Relaxed structures from a DFT study of RuO adsorbed on Ru(0001) precovered with 23.6 B per nm²

They can include metastable forms and reference structures, such as a clean host or a free molecule. Learned potentials proposed many of the starting structures, and made any amorphous part.

A slab (B24ORu65), relaxed in rev-vdW-DF2 with the first 32 atoms held:
90
Lattice="10.8425 0 0 -5.4212 9.3898 0 0 0 22.5" pbc="T T F"
Ru 0 1.565 6
Ru 2.711 1.565 6
Ru 5.421 1.565 6
Ru 8.132 1.565 6
Ru -1.355 3.912 6
Ru 1.355 3.912 6
Ru 4.066 3.912 6
Ru 6.777 3.912 6
Ru -2.711 6.26 6
Ru 0 6.26 6
Ru 2.711 6.26 6
Ru 5.421 6.26 6
Ru -4.066 8.607 6
Ru -1.355 8.607 6
Ru 1.355 8.607 6
Ru 4.066 8.607 6
Ru 1.355 0.783 8.138
Ru 4.066 0.783 8.138
Ru 6.777 0.783 8.138
Ru 9.487 0.783 8.138
Ru 0 3.13 8.138
Ru 2.711 3.13 8.138
Ru 5.421 3.13 8.138
Ru 8.132 3.13 8.138
Ru -1.355 5.477 8.138
Ru 1.355 5.477 8.138
Ru 4.066 5.477 8.138
Ru 6.777 5.477 8.138
Ru -2.711 7.825 8.138
Ru 0 7.825 8.138
Ru 2.711 7.825 8.138
Ru 5.421 7.825 8.138
Ru 0.045 1.579 10.246
Ru 2.685 1.56 10.243
Ru 5.383 1.598 10.22
Ru 8.116 1.585 10.194
Ru -1.353 3.885 10.244
Ru 6.805 3.905 10.243
Ru 5.433 6.234 10.242
Ru 2.697 6.282 10.237
Ru 1.395 3.925 10.283
Ru 4.055 3.93 10.283
Ru -2.718 6.258 10.264
Ru 0.007 6.271 10.261
Ru -4.005 8.632 10.275
Ru -1.365 8.578 10.287
Ru 1.378 8.582 10.263
Ru 4.052 8.6 10.256
Ru 6.719 0.774 12.259
Ru 9.516 0.785 12.294
Ru 5.436 7.787 12.265
Ru 4.072 0.78 12.353
Ru 0.074 3.138 12.354
Ru 5.389 3.135 12.387
Ru -1.349 5.484 12.367
Ru 1.396 5.553 12.422
Ru 4.038 5.567 12.436
Ru 8.114 3.059 12.533
Ru 6.742 5.459 12.51
Ru 0.024 7.826 12.508
Ru 1.272 0.775 12.582
Ru 2.713 3.181 12.592
Ru -2.748 7.756 12.613
Ru 2.733 7.915 12.603
B 8.091 1.372 13.698
B -1.205 3.766 13.828
B 2.716 1.573 13.914
B 5.098 9.333 13.933
B 6.604 3.891 14.053
B -1.195 6.869 14.08
B -1.297 8.534 14.121
B 7.179 0.002 14.229
B 5.568 0.071 14.166
B 4.171 2.427 14.176
B 3.598 4.335 14.219
B 1.881 4.448 14.221
B 8.142 4.413 14.238
B 5.282 5.331 14.202
B 3.429 9.324 14.249
B 0.249 4.446 14.292
B 2.636 6.044 14.325
B -4.306 8.493 14.314
B -2.88 9.32 14.328
B -2.765 6.141 14.39
B 6.515 6.679 14.406
B 4.025 0.754 14.658
B 5.112 3.681 14.671
B -1.28 5.266 14.659
Ru 4.596 7.461 14.693
O 2.862 6.727 15.447

A slab (B24ORu65), relaxed in rev-vdW-DF2 with the first 32 atoms held:
90
Lattice="10.8425 0 0 -5.4212 9.3898 0 0 0 22.5" pbc="T T F"
Ru 0 1.565 6
Ru 2.711 1.565 6
Ru 5.421 1.565 6
Ru 8.132 1.565 6
Ru -1.355 3.912 6
Ru 1.355 3.912 6
Ru 4.066 3.912 6
Ru 6.777 3.912 6
Ru -2.711 6.26 6
Ru 0 6.26 6
Ru 2.711 6.26 6
Ru 5.421 6.26 6
Ru -4.066 8.607 6
Ru -1.355 8.607 6
Ru 1.355 8.607 6
Ru 4.066 8.607 6
Ru 1.355 0.783 8.138
Ru 4.066 0.783 8.138
Ru 6.777 0.783 8.138
Ru 9.487 0.783 8.138
Ru 0 3.13 8.138
Ru 2.711 3.13 8.138
Ru 5.421 3.13 8.138
Ru 8.132 3.13 8.138
Ru -1.355 5.477 8.138
Ru 1.355 5.477 8.138
Ru 4.066 5.477 8.138
Ru 6.777 5.477 8.138
Ru -2.711 7.825 8.138
Ru 0 7.825 8.138
Ru 2.711 7.825 8.138
Ru 5.421 7.825 8.138
Ru 2.686 1.569 10.245
Ru 5.387 1.592 10.231
Ru 8.126 1.571 10.215
Ru 2.698 6.289 10.221
Ru 5.443 6.251 10.211
Ru 0.022 1.571 10.252
Ru -1.357 3.886 10.251
Ru 1.396 3.919 10.282
Ru 4.044 3.907 10.274
Ru 6.817 3.906 10.255
Ru -2.708 6.255 10.253
Ru -0.006 6.296 10.255
Ru -4.04 8.621 10.261
Ru -1.352 8.582 10.293
Ru 1.374 8.574 10.283
Ru 4.043 8.615 10.254
Ru 6.729 0.763 12.29
Ru 0.051 3.126 12.349
Ru 4.101 5.514 12.34
Ru 5.428 7.786 12.271
Ru 4.064 0.791 12.373
Ru 9.529 0.752 12.359
Ru 5.391 3.122 12.371
Ru -1.335 5.484 12.388
Ru 1.345 5.508 12.358
Ru 1.301 0.806 12.507
Ru 6.702 5.448 12.451
Ru -2.771 7.798 12.474
Ru 8.109 3.053 12.577
Ru -0.015 7.839 12.603
Ru 2.71 3.27 12.688
Ru 2.759 7.901 12.755
B 8.103 1.367 13.736
B 2.72 6.129 13.817
B 2.662 1.638 13.946
B -1.19 3.763 13.885
B -2.77 6.122 13.942
B -4.396 8.479 14.024
B 4.763 8.74 14.014
B 6.557 3.999 14.058
B 5.521 0.109 14.191
B 4.164 2.413 14.192
B 0.28 4.443 14.243
B -1.124 6.856 14.245
B -1.328 8.544 14.201
B -2.911 9.385 14.202
B 8.125 4.403 14.279
B 3.593 4.626 14.27
B 1.879 4.692 14.311
B 5.27 5.361 14.301
B 1.705 9.366 14.271
B 3.352 9.351 14.402
B 5.04 3.693 14.612
B 3.992 0.803 14.662
B -1.293 5.26 14.701
Ru -2.997 7.595 15.289
B 5.874 6.384 15.484
O 6.345 6.823 16.58
